Relaxed structures: Pnma SrSnO3(010) on Pbam Bi2Al4O9(001)

2 cells of SrSnO3(010) on 1 of Bi2Al4O9(001), with [10-1] along [100]; the film is strained by +0.2% and −4.8% in the plane and +2.0% along its normal. The learned potential PET-MAD placed the film on the substrate, for up to three pairs of terminations. DFT then relaxed up to 6 Å on each side of the interface, with the rest of the substrate held and the rest of the film rigid, and the same atoms of each slab alone.

The interface (32 Al, 16 Bi, 132 O, 20 Sn and 20 Sr atoms), relaxed in r2SCAN+rVV10:
220
Lattice="7.6954 0 0 0 8.1016 0 0 0 57.6" pbc="T T F"
O 4.895 3.66 7.215
O 6.647 7.711 7.215
Bi 4.872 1.595 7.336
Bi 6.675 5.645 7.34
O 6.567 1.714 8.637
O 3.259 2.251 8.604
O 4.977 5.763 8.637
O 0.592 6.307 8.604
Al 7.449 0.026 8.778
Al 4.092 4.074 8.777
O 1 0.72 9.909
O 2.845 4.769 9.908
Al 2.677 1.298 9.998
Al 1.171 5.353 9.997
Al 6.632 2.748 10.105
Al 4.911 6.797 10.105
O 5.025 3.432 10.174
O 0.109 4.003 10.242
O 6.516 7.486 10.174
O 3.732 8.045 10.247
Al 0.004 0.007 11.435
O 2.818 2.42 11.401
Al 3.842 4.057 11.434
O 1.028 6.472 11.402
O 6.767 1.679 11.514
O 4.777 5.726 11.513
O 1.102 0.554 12.889
Bi 5.132 1.337 12.889
Bi 1.285 2.713 12.889
O 4.949 3.496 12.889
O 2.746 4.605 12.889
Bi 6.411 5.388 12.889
Bi 2.563 6.764 12.889
O 6.594 7.547 12.889
O 6.722 1.67 14.31
O 2.874 2.381 14.31
O 4.821 5.721 14.31
O 0.974 6.432 14.31
Al 0 0 14.366
Al 3.848 4.051 14.366
O 3.848 0 15.727
O 1.058 0.706 15.727
Al 2.703 1.313 15.727
Al 6.551 2.737 15.727
O 4.905 3.345 15.727
O 0 4.051 15.727
O 2.79 4.757 15.727
Al 1.145 5.364 15.727
Al 4.992 6.788 15.727
O 6.638 7.396 15.727
Al 0 0 17.088
O 6.722 1.67 17.145
O 2.874 2.381 17.145
Al 3.848 4.051 17.088
O 4.821 5.721 17.145
O 0.974 6.432 17.145
O 1.102 0.554 18.566
Bi 5.132 1.337 18.566
Bi 1.285 2.713 18.566
O 4.949 3.496 18.566
O 2.746 4.605 18.566
Bi 6.411 5.388 18.566
Bi 2.563 6.764 18.566
O 6.594 7.547 18.566
Al 0 0 20.043
O 6.722 1.67 19.986
O 2.874 2.381 19.986
Al 3.848 4.051 20.043
O 4.821 5.721 19.986
O 0.974 6.432 19.986
O 3.848 0 21.404
O 1.058 0.706 21.404
Al 2.703 1.313 21.404
Al 6.551 2.737 21.404
O 4.905 3.345 21.404
O 0 4.051 21.404
O 2.79 4.757 21.404
Al 1.145 5.364 21.404
Al 4.992 6.788 21.404
O 6.638 7.396 21.404
Al 0 0 22.765
O 6.722 1.67 22.821
O 2.874 2.381 22.821
Al 3.848 4.051 22.765
O 4.821 5.721 22.821
O 0.974 6.432 22.821
O 1.091 0.54 24.233
Bi 5.126 1.326 24.224
O 4.967 3.487 24.245
O 2.761 4.592 24.234
Bi 6.423 5.376 24.213
O 6.579 7.538 24.246
Bi 1.327 2.684 24.286
Bi 2.521 6.734 24.292
O 2.96 2.344 25.643
O 0.883 6.38 25.647
O 6.662 1.636 25.71
Al 3.872 4.046 25.71
O 4.9 5.677 25.708
Al 7.678 8.095 25.709
O 1.167 0.694 26.965
O 2.698 4.761 26.971
Al 2.809 1.337 27.119
Al 1.046 5.377 27.125
O 3.885 8.041 27.147
Al 6.48 2.67 27.163
O 4.845 3.317 27.172
O 7.678 3.978 27.211
Al 5.075 6.721 27.155
O 6.703 7.382 27.171
Al 0.214 0.039 28.362
Al 3.645 4.08 28.368
O 6.899 1.614 28.541
O 2.732 2.473 28.495
O 4.68 5.66 28.538
O 1.091 6.519 28.501
Bi 3.029 6.877 29.501
Bi 0.785 2.818 29.563
O 1.164 0.664 29.881
O 2.702 4.713 29.858
O 3.876 0.978 31.402
O 0.102 5.067 31.423
O 6.231 2.709 31.617
O 2.315 6.763 31.746
Sn 2.046 4.729 31.844
Sn 1.924 0.667 31.853
Sn 5.763 0.72 31.927
O 1.706 2.711 31.922
Sn 5.917 4.714 31.921
O 5.608 6.77 32.025
O 0.001 0.505 32.401
O 3.99 4.532 32.353
O 2.306 0.576 33.899
O 5.481 0.918 33.939
Sr 0.02 2.576 33.906
Sr 3.766 2.658 33.909
O 6.246 4.595 33.935
O 1.744 4.882 33.895
Sr 0.005 6.679 33.886
Sr 3.869 6.655 33.891
O 0.071 0.349 35.62
O 3.938 4.398 35.634
O 1.696 2.714 35.767
O 5.544 6.765 35.753
Sn 1.997 0.693 35.965
Sn 5.842 0.688 35.971
Sn 2.009 4.736 35.965
Sn 5.862 4.747 35.972
O 2.313 6.764 36.139
O 6.164 2.714 36.171
O 3.917 1.018 36.331
O 0.088 5.082 36.32
O 6.083 0.432 38.019
O 1.684 0.861 38.019
Sr 4.057 2.803 38.02
Sr 0.161 2.861 38.019
O 2.236 4.483 38.019
O 5.532 4.912 38.019
Sr 0.209 6.854 38.02
Sr 4.009 6.912 38.019
O 3.923 1.036 39.75
O 6.16 2.715 39.848
O 0.075 5.087 39.75
O 2.313 6.765 39.848
Sn 2 0.691 40.08
Sn 5.848 0.69 40.079
Sn 2.001 4.741 40.079
Sn 5.848 4.742 40.08
O 1.688 2.717 40.309
O 5.536 6.767 40.309
O 0.079 0.343 40.407
O 3.926 4.394 40.407
O 2.316 0.521 42.139
O 5.612 0.948 42.139
Sr 3.793 2.63 42.14
Sr 7.685 2.576 42.14
O 6.163 4.572 42.139
O 1.764 4.999 42.139
Sr 3.838 6.627 42.14
Sr 7.641 6.68 42.14
O 0.079 0.347 43.87
O 3.926 4.397 43.87
O 1.69 2.717 43.969
O 5.537 6.768 43.969
Sn 2 0.691 44.199
Sn 5.849 0.691 44.199
Sn 2.001 4.741 44.199
Sn 5.848 4.742 44.199
O 6.158 2.715 44.427
O 2.311 6.766 44.427
O 3.923 1.035 44.529
O 0.075 5.086 44.529
Sr 4.049 2.813 46.244
Sr 0.171 2.851 46.239
Sr 0.201 6.864 46.244
Sr 4.018 6.902 46.239
O 6.057 0.458 46.259
O 1.716 0.848 46.258
O 2.209 4.509 46.259
O 5.564 4.898 46.258
O 3.925 1.134 48.059
O 6.253 2.715 48.135
O 0.077 5.185 48.059
O 2.405 6.766 48.135
Sn 1.991 0.696 48.328
Sn 5.857 0.684 48.329
Sn 2.01 4.735 48.329
Sn 5.839 4.747 48.328
O 0.08 0.197 48.504
O 1.598 2.717 48.491
O 3.928 4.248 48.504
O 5.446 6.767 48.491
Sr 3.863 2.556 50.236
Sr 0.015 6.607 50.236
Sr 7.636 2.671 50.267
Sr 3.789 6.722 50.267
O 2.202 0.596 50.379
O 5.735 0.889 50.379
O 6.05 4.647 50.379
O 1.888 4.94 50.379

The strained slab of Pnma SrSnO3(010) alone (60 O, 20 Sn and 20 Sr atoms), relaxed in r2SCAN+rVV10:
100
Lattice="7.6954 0 0 0 8.1016 0 0 0 33.6" pbc="T T F"
O 3.907 0.973 7.25
O 0.059 5.024 7.249
Sn 2.051 0.663 7.869
Sn 5.766 0.686 7.869
O 6.031 2.704 7.892
Sn 1.918 4.737 7.869
Sn 5.899 4.714 7.868
O 2.183 6.754 7.893
O 0.064 0.523 8.023
O 3.912 4.574 8.022
O 1.826 2.708 8.069
O 5.674 6.759 8.069
Sr 3.868 2.699 9.771
Sr 0.02 6.75 9.772
O 2.355 0.597 9.882
O 5.54 0.82 9.886
Sr 0.027 2.572 9.862
O 6.203 4.648 9.882
O 1.692 4.87 9.886
Sr 3.875 6.622 9.862
O 0.091 0.368 11.544
O 3.938 4.418 11.544
O 1.693 2.716 11.758
O 5.54 6.767 11.758
Sn 2.019 0.707 11.934
Sn 5.856 0.681 11.935
Sn 2.009 4.731 11.935
Sn 5.866 4.757 11.934
O 6.164 2.716 12.105
O 2.316 6.767 12.105
O 3.937 1.024 12.297
O 0.089 5.075 12.296
O 6.092 0.433 13.983
O 1.693 0.862 13.983
Sr 4.066 2.804 13.984
Sr 0.17 2.862 13.983
O 2.245 4.484 13.983
O 5.541 4.912 13.983
Sr 0.218 6.854 13.984
Sr 4.018 6.913 13.983
O 3.932 1.037 15.714
O 0.084 5.088 15.714
O 6.169 2.715 15.813
O 2.322 6.766 15.813
Sn 2.009 0.692 16.044
Sn 5.857 0.691 16.043
Sn 2.01 4.742 16.043
Sn 5.857 4.742 16.044
O 1.697 2.717 16.273
O 5.545 6.768 16.273
O 0.088 0.344 16.372
O 3.935 4.394 16.372
O 2.325 0.521 18.104
O 5.621 0.948 18.103
Sr 3.802 2.63 18.104
Sr 7.694 2.576 18.104
O 6.173 4.572 18.104
O 1.773 4.999 18.103
Sr 3.847 6.627 18.104
Sr 7.649 6.681 18.104
O 0.087 0.347 19.834
O 3.935 4.398 19.834
O 1.699 2.718 19.933
O 5.546 6.769 19.933
Sn 2.009 0.692 20.163
Sn 5.858 0.691 20.164
Sn 2.01 4.742 20.164
Sn 5.857 4.742 20.163
O 6.167 2.716 20.391
O 2.32 6.766 20.391
O 3.932 1.036 20.494
O 0.084 5.086 20.494
O 6.066 0.459 22.223
O 1.725 0.848 22.223
Sr 4.058 2.813 22.208
Sr 0.18 2.852 22.204
O 2.218 4.51 22.223
O 5.573 4.899 22.223
Sr 0.21 6.864 22.208
Sr 4.027 6.903 22.204
O 3.934 1.135 24.024
O 0.086 5.186 24.024
O 6.262 2.715 24.099
O 2.414 6.766 24.099
Sn 2 0.697 24.293
Sn 5.867 0.685 24.293
Sn 2.019 4.736 24.293
Sn 5.848 4.748 24.293
O 0.089 0.198 24.468
O 1.607 2.717 24.455
O 3.937 4.248 24.468
O 5.455 6.768 24.455
Sr 3.872 2.556 26.2
Sr 7.645 2.672 26.231
Sr 0.024 6.607 26.2
Sr 3.798 6.722 26.231
O 2.211 0.596 26.343
O 5.744 0.89 26.344
O 6.059 4.647 26.343
O 1.897 4.94 26.344

The interface (32 Al, 16 Bi, 132 O, 20 Sn and 20 Sr atoms), relaxed in r2SCAN+rVV10:
220
Lattice="7.6954 0 0 0 8.1016 0 0 0 57.6" pbc="T T F"
O 4.895 3.66 6.901
O 6.647 7.711 6.901
Bi 4.872 1.595 7.022
Bi 6.675 5.645 7.027
O 6.567 1.714 8.324
O 3.259 2.251 8.29
O 4.977 5.763 8.323
O 0.592 6.307 8.29
Al 7.449 0.026 8.464
Al 4.092 4.074 8.464
O 1 0.72 9.596
O 2.845 4.769 9.594
Al 2.677 1.298 9.684
Al 1.171 5.353 9.684
Al 6.632 2.748 9.791
Al 4.911 6.797 9.792
O 5.025 3.432 9.86
O 0.109 4.003 9.928
O 6.516 7.486 9.86
O 3.732 8.045 9.934
Al 0.004 0.007 11.121
O 2.818 2.42 11.087
Al 3.842 4.057 11.12
O 1.028 6.472 11.088
O 6.767 1.679 11.2
O 4.777 5.726 11.2
O 1.102 0.554 12.575
Bi 5.132 1.337 12.575
Bi 1.285 2.713 12.575
O 4.949 3.496 12.575
O 2.746 4.605 12.575
Bi 6.411 5.388 12.575
Bi 2.563 6.764 12.575
O 6.594 7.547 12.575
O 6.722 1.67 13.996
O 2.874 2.381 13.996
O 4.821 5.721 13.996
O 0.974 6.432 13.996
Al 0 0 14.053
Al 3.848 4.051 14.053
O 3.848 0 15.414
O 1.058 0.706 15.414
Al 2.703 1.313 15.414
Al 6.551 2.737 15.414
O 4.905 3.345 15.414
O 0 4.051 15.414
O 2.79 4.757 15.414
Al 1.145 5.364 15.414
Al 4.992 6.788 15.414
O 6.638 7.396 15.414
Al 0 0 16.775
O 6.722 1.67 16.831
O 2.874 2.381 16.831
Al 3.848 4.051 16.775
O 4.821 5.721 16.831
O 0.974 6.432 16.831
O 1.102 0.554 18.252
Bi 5.132 1.337 18.252
Bi 1.285 2.713 18.252
O 4.949 3.496 18.252
O 2.746 4.605 18.252
Bi 6.411 5.388 18.252
Bi 2.563 6.764 18.252
O 6.594 7.547 18.252
Al 0 0 19.729
O 6.722 1.67 19.673
O 2.874 2.381 19.673
Al 3.848 4.051 19.729
O 4.821 5.721 19.673
O 0.974 6.432 19.673
O 3.848 0 21.09
O 1.058 0.706 21.09
Al 2.703 1.313 21.09
Al 6.551 2.737 21.09
O 4.905 3.345 21.09
O 0 4.051 21.09
O 2.79 4.757 21.09
Al 1.145 5.364 21.09
Al 4.992 6.788 21.09
O 6.638 7.396 21.09
Al 0 0 22.451
O 6.722 1.67 22.508
O 2.874 2.381 22.508
Al 3.848 4.051 22.451
O 4.821 5.721 22.508
O 0.974 6.432 22.508
O 1.089 0.555 23.918
Bi 5.129 1.321 23.917
O 4.96 3.486 23.935
O 2.755 4.606 23.921
Bi 6.414 5.371 23.924
Bi 2.543 6.756 23.948
O 6.585 7.539 23.933
Bi 1.305 2.705 23.954
O 2.928 2.367 25.342
O 0.924 6.425 25.333
Al 7.684 0.001 25.382
O 6.665 1.63 25.393
Al 3.858 4.049 25.387
O 4.87 5.684 25.398
O 1.168 0.675 26.673
O 7.635 4.028 26.661
O 2.677 4.727 26.679
O 3.883 8.056 26.74
Al 2.81 1.31 26.769
Al 6.507 2.704 26.833
O 4.854 3.334 26.847
Al 1.031 5.36 26.756
Al 5.038 6.743 26.841
O 6.675 7.398 26.839
Al 0.128 0.076 28.018
Al 3.705 4.122 28.031
O 6.941 1.712 28.231
O 2.88 2.362 28.247
O 4.626 5.735 28.237
O 0.957 6.407 28.232
Bi 2.79 6.742 29.295
Bi 1.091 2.643 29.38
O 1.02 0.507 29.555
O 2.817 4.599 29.578
O 1.877 2.374 31.577
O 2.325 6.722 31.596
Sr 3.906 0.758 31.735
O 6.146 2.771 31.663
Sr 4.055 4.702 31.721
Sr 7.685 4.857 31.704
O 5.786 6.557 31.671
Sr 7.636 0.627 31.762
O 3.967 2.975 33.422
O 1.661 4.619 33.49
O 0.159 7.041 33.473
O 5.532 0.596 33.552
Sn 2.037 2.609 33.667
Sn 5.92 2.625 33.692
Sn 2.08 6.636 33.68
Sn 5.9 6.678 33.708
O 2.445 0.57 33.822
O 6.266 4.646 33.89
O 0.14 2.166 34.002
O 3.982 6.216 33.991
O 2.281 2.822 35.744
Sr 0.266 0.478 35.772
Sr 4.065 0.473 35.756
O 5.61 2.471 35.754
Sr 0.226 4.504 35.761
Sr 4.097 4.532 35.776
O 1.778 6.5 35.752
O 6.126 6.899 35.76
O 0.133 2.263 37.481
O 3.981 6.314 37.481
O 2.371 0.585 37.579
O 6.218 4.635 37.579
Sn 2.059 2.609 37.81
Sn 5.906 2.608 37.81
Sn 2.058 6.659 37.81
Sn 5.906 6.66 37.81
O 5.594 0.583 38.04
O 1.746 4.633 38.04
O 3.984 2.956 38.138
O 0.137 7.007 38.138
Sr 0.003 0.67 39.871
Sr 3.896 0.723 39.87
O 1.822 2.352 39.869
O 6.221 2.778 39.87
Sr 3.851 4.72 39.871
Sr 0.048 4.774 39.87
O 5.67 6.402 39.869
O 2.374 6.829 39.87
O 3.984 2.952 41.601
O 0.137 7.003 41.601
O 5.595 0.582 41.7
O 1.748 4.633 41.7
Sn 2.059 2.609 41.93
Sn 5.906 2.608 41.93
Sn 2.058 6.659 41.93
Sn 5.907 6.659 41.93
O 2.369 0.584 42.158
O 6.216 4.635 42.158
O 0.133 2.264 42.26
O 3.981 6.315 42.26
Sr 4.067 0.438 43.99
Sr 0.267 0.496 43.991
O 5.59 2.438 43.989
O 2.294 2.867 43.99
Sr 0.219 4.489 43.99
Sr 4.115 4.547 43.991
O 1.742 6.489 43.989
O 6.141 6.918 43.99
O 0.133 2.263 45.721
O 3.981 6.314 45.721
O 2.371 0.585 45.819
O 6.218 4.635 45.819
Sn 2.057 2.617 46.038
Sn 5.908 2.597 46.04
Sn 2.06 6.648 46.04
Sn 5.904 6.668 46.038
O 5.572 0.584 46.226
O 1.724 4.635 46.226
O 3.983 2.96 46.414
O 0.135 7.011 46.414
Sr 3.908 0.733 48.111
O 1.769 2.443 48.089
O 6.232 2.723 48.094
Sr 0.06 4.784 48.111
O 5.617 6.494 48.089
O 2.384 6.774 48.094
Sr 0.045 0.614 48.203
Sr 3.893 4.665 48.203
O 5.685 0.591 49.892
O 1.838 4.642 49.892
O 3.96 2.828 49.968
O 0.112 6.879 49.968
O 2.295 0.599 50.126
Sn 1.969 2.611 50.115
Sn 5.939 2.64 50.117
O 6.143 4.65 50.126
Sn 2.092 6.691 50.117
Sn 5.816 6.662 50.115
O 0.105 2.265 50.696
O 3.952 6.316 50.696

The strained slab of Pnma SrSnO3(010) alone (60 O, 20 Sn and 20 Sr atoms), relaxed in r2SCAN+rVV10:
100
Lattice="7.6954 0 0 0 8.1016 0 0 0 33.6" pbc="T T F"
O 1.946 2.417 7.267
O 6.102 2.709 7.268
O 5.785 6.468 7.267
O 2.255 6.754 7.266
Sr 3.847 0.618 7.378
Sr 0.073 0.744 7.412
Sr 7.694 4.68 7.38
Sr 3.918 4.788 7.411
O 3.986 3.107 9.149
O 0.137 7.154 9.142
O 5.502 0.586 9.155
O 1.654 4.636 9.155
Sn 2.069 2.616 9.317
Sn 5.896 2.606 9.318
Sn 2.048 6.655 9.318
Sn 5.914 6.667 9.317
O 2.46 0.585 9.509
O 6.309 4.638 9.51
O 0.136 2.166 9.584
O 3.982 6.219 9.587
Sr 4.074 0.449 11.406
Sr 0.255 0.489 11.403
O 5.624 2.451 11.388
O 2.262 2.841 11.389
Sr 0.227 4.501 11.406
Sr 4.103 4.538 11.403
O 1.773 6.504 11.387
O 6.111 6.894 11.389
O 0.13 2.264 13.118
O 3.978 6.315 13.118
O 2.368 0.586 13.217
O 6.216 4.637 13.217
Sn 2.056 2.61 13.447
Sn 5.903 2.61 13.448
Sn 2.056 6.66 13.448
Sn 5.904 6.661 13.447
O 5.591 0.584 13.677
O 1.743 4.635 13.677
O 3.982 2.957 13.775
O 0.134 7.008 13.775
Sr 0 0.671 15.508
Sr 3.893 0.725 15.508
O 1.819 2.353 15.507
O 6.219 2.78 15.507
Sr 3.848 4.722 15.508
Sr 0.045 4.775 15.508
O 5.667 6.404 15.507
O 2.371 6.83 15.507
O 3.981 2.954 17.238
O 0.134 7.005 17.238
O 5.593 0.584 17.337
O 1.745 4.634 17.337
Sn 2.056 2.61 17.568
Sn 5.903 2.61 17.567
Sn 2.055 6.66 17.567
Sn 5.904 6.661 17.568
O 2.366 0.585 17.795
O 6.214 4.636 17.795
O 0.13 2.266 17.898
O 3.978 6.316 17.898
Sr 4.064 0.439 19.627
Sr 0.264 0.498 19.628
O 5.587 2.439 19.627
O 2.291 2.868 19.627
Sr 0.216 4.49 19.627
Sr 4.112 4.548 19.628
O 1.739 6.49 19.627
O 6.139 6.919 19.627
O 0.13 2.264 21.358
O 3.978 6.315 21.358
O 2.368 0.586 21.457
O 6.216 4.637 21.457
Sn 2.054 2.619 21.675
Sn 5.905 2.599 21.678
Sn 2.057 6.65 21.678
Sn 5.902 6.669 21.675
O 5.569 0.586 21.863
O 1.721 4.636 21.863
O 3.98 2.962 22.051
O 0.132 7.013 22.051
Sr 3.905 0.735 23.748
O 1.766 2.445 23.727
O 6.229 2.724 23.731
Sr 0.057 4.785 23.748
O 5.614 6.496 23.727
O 2.381 6.775 23.731
Sr 0.042 0.615 23.841
Sr 3.89 4.666 23.841
O 5.683 0.593 25.53
O 1.835 4.644 25.53
O 3.957 2.829 25.605
O 0.109 6.88 25.605
O 2.292 0.6 25.763
Sn 1.966 2.613 25.752
Sn 5.936 2.642 25.754
O 6.14 4.651 25.763
Sn 2.089 6.693 25.754
Sn 5.814 6.664 25.752
O 0.102 2.266 26.334
O 3.949 6.317 26.334
